Relaxed structures: P63/mmc BN(0001) on R-3m RbNdSe2(0001)

6 cells of BN(0001) on 2 of RbNdSe2(0001), with [1-100] along [11-20]; the film is strained by +0.2% and +0.2% in the plane and +0.5% along its normal. The learned potential PET-MAD placed the film on the substrate, for up to three pairs of terminations. DFT then relaxed up to 6 Å on each side of the interface, with the rest of the substrate held and the rest of the film rigid, and the same atoms of each slab alone.

The interface (36 B, 36 N, 6 Nd, 6 Rb and 12 Se atoms), relaxed in r2SCAN+rVV10:
96
Lattice="-2.1719 3.7619 0 -6.5158 -3.7619 0 0 0 57.6" pbc="T T F"
Rb -4.372 -0.018 7.188
Se -2.175 -1.254 9.225
Se -6.521 -1.257 9.256
Nd -4.364 -2.518 10.901
Nd -2.157 1.263 10.875
Se -4.344 0 12.546
Se 0 0 12.546
Rb -6.516 -1.254 14.897
Rb -2.172 -1.254 14.897
Se -4.344 -2.508 17.248
Se -2.172 1.254 17.248
Nd -4.344 0 18.859
Nd 0 0 18.859
Se -6.516 -1.254 20.471
Se -2.172 -1.254 20.471
Rb -4.344 -2.508 22.822
Rb -2.172 1.254 22.822
Se -8.67 0.008 25.189
Se -4.355 -0.008 25.191
Nd -6.533 -1.267 26.823
Nd -4.32 2.519 26.788
Se -6.51 1.25 28.433
Se -2.166 1.255 28.408
Rb -4.31 0.004 30.433
N -6.87 -3.076 33.728
B -5.424 -3.078 33.724
B -7.593 -1.824 33.721
N -4.698 -1.821 33.728
B -3.251 -1.821 33.738
N -6.87 -0.568 33.73
B -5.426 -0.57 33.741
N -2.526 -0.568 33.728
B -1.075 -0.567 33.725
N -4.698 0.686 33.733
B -3.246 0.689 33.742
N -2.526 1.94 33.731
B -6.891 -3.072 37.042
N -5.443 -3.073 37.041
N -7.615 -1.819 37.041
B -4.719 -1.819 37.042
N -3.271 -1.819 37.041
B -6.891 -0.565 37.041
N -5.442 -0.565 37.041
B -2.547 -0.564 37.042
N -1.099 -0.564 37.041
B -4.719 0.689 37.041
N -3.271 0.689 37.041
B -2.547 1.944 37.041
N -6.893 -3.078 40.333
B -5.445 -3.078 40.333
B -7.617 -1.824 40.333
N -4.721 -1.824 40.333
B -3.273 -1.824 40.333
N -6.893 -0.57 40.333
B -5.444 -0.57 40.333
N -2.549 -0.57 40.333
B -1.101 -0.57 40.333
N -4.721 0.684 40.333
B -3.273 0.684 40.333
N -2.549 1.938 40.333
B -6.893 -3.078 43.586
N -5.445 -3.078 43.586
N -7.617 -1.824 43.586
B -4.721 -1.824 43.586
N -3.273 -1.824 43.586
B -6.893 -0.57 43.586
N -5.444 -0.57 43.586
B -2.549 -0.57 43.586
N -1.101 -0.57 43.586
B -4.721 0.684 43.586
N -3.273 0.684 43.586
B -2.549 1.938 43.586
N -6.89 -3.088 46.947
B -5.441 -3.088 46.946
B -7.613 -1.834 46.946
N -4.718 -1.834 46.947
B -3.269 -1.834 46.946
N -6.89 -0.58 46.947
B -5.441 -0.58 46.946
N -2.546 -0.58 46.947
B -1.097 -0.58 46.946
N -4.718 0.674 46.947
B -3.269 0.674 46.946
N -2.546 1.928 46.947
B -6.885 -3.085 50.301
N -5.437 -3.086 50.301
N -7.609 -1.832 50.301
B -4.713 -1.831 50.301
N -3.265 -1.832 50.301
B -6.885 -0.577 50.301
N -5.437 -0.578 50.301
B -2.541 -0.577 50.301
N -1.093 -0.578 50.301
B -4.713 0.677 50.301
N -3.265 0.676 50.301
B -2.541 1.93 50.301

The strained slab of P63/mmc BN(0001) alone (36 B and 36 N atoms), relaxed in r2SCAN+rVV10:
72
Lattice="-2.1719 3.7619 0 -6.5158 -3.7619 0 0 0 30.24" pbc="T T F"
N -6.892 -3.082 6.781
B -5.444 -3.082 6.781
B -7.616 -1.828 6.781
N -4.72 -1.828 6.781
B -3.271 -1.828 6.781
N -6.892 -0.574 6.781
B -5.444 -0.574 6.781
N -2.548 -0.574 6.781
B -1.1 -0.574 6.781
N -4.72 0.68 6.781
B -3.272 0.68 6.781
N -2.548 1.934 6.781
B -6.904 -3.077 10.121
N -5.457 -3.077 10.12
N -7.629 -1.823 10.12
B -4.733 -1.823 10.12
N -3.285 -1.823 10.12
B -6.905 -0.569 10.121
N -5.457 -0.569 10.12
B -2.561 -0.569 10.12
N -1.113 -0.569 10.12
B -4.733 0.685 10.12
N -3.284 0.685 10.12
B -2.561 1.939 10.12
N -6.906 -3.072 13.492
B -5.458 -3.072 13.492
B -7.63 -1.818 13.492
N -4.734 -1.818 13.492
B -3.286 -1.818 13.492
N -6.906 -0.564 13.492
B -5.458 -0.564 13.492
N -2.562 -0.564 13.492
B -1.114 -0.564 13.492
N -4.734 0.69 13.492
B -3.286 0.69 13.492
N -2.562 1.944 13.492
B -6.906 -3.072 16.744
N -5.458 -3.072 16.744
N -7.63 -1.818 16.744
B -4.734 -1.818 16.744
N -3.286 -1.818 16.744
B -6.906 -0.564 16.744
N -5.458 -0.564 16.744
B -2.562 -0.564 16.744
N -1.114 -0.564 16.744
B -4.734 0.69 16.744
N -3.286 0.69 16.744
B -2.562 1.944 16.744
N -6.903 -3.082 20.105
B -5.454 -3.082 20.104
B -7.626 -1.828 20.104
N -4.731 -1.828 20.105
B -3.282 -1.828 20.104
N -6.903 -0.574 20.105
B -5.454 -0.574 20.104
N -2.559 -0.574 20.105
B -1.11 -0.574 20.104
N -4.731 0.68 20.105
B -3.282 0.68 20.104
N -2.559 1.934 20.105
B -6.898 -3.079 23.459
N -5.45 -3.08 23.459
N -7.622 -1.826 23.459
B -4.726 -1.826 23.459
N -3.278 -1.826 23.459
B -6.898 -0.572 23.459
N -5.45 -0.572 23.459
B -2.554 -0.572 23.459
N -1.106 -0.572 23.459
B -4.726 0.682 23.459
N -3.278 0.682 23.459
B -2.554 1.936 23.459
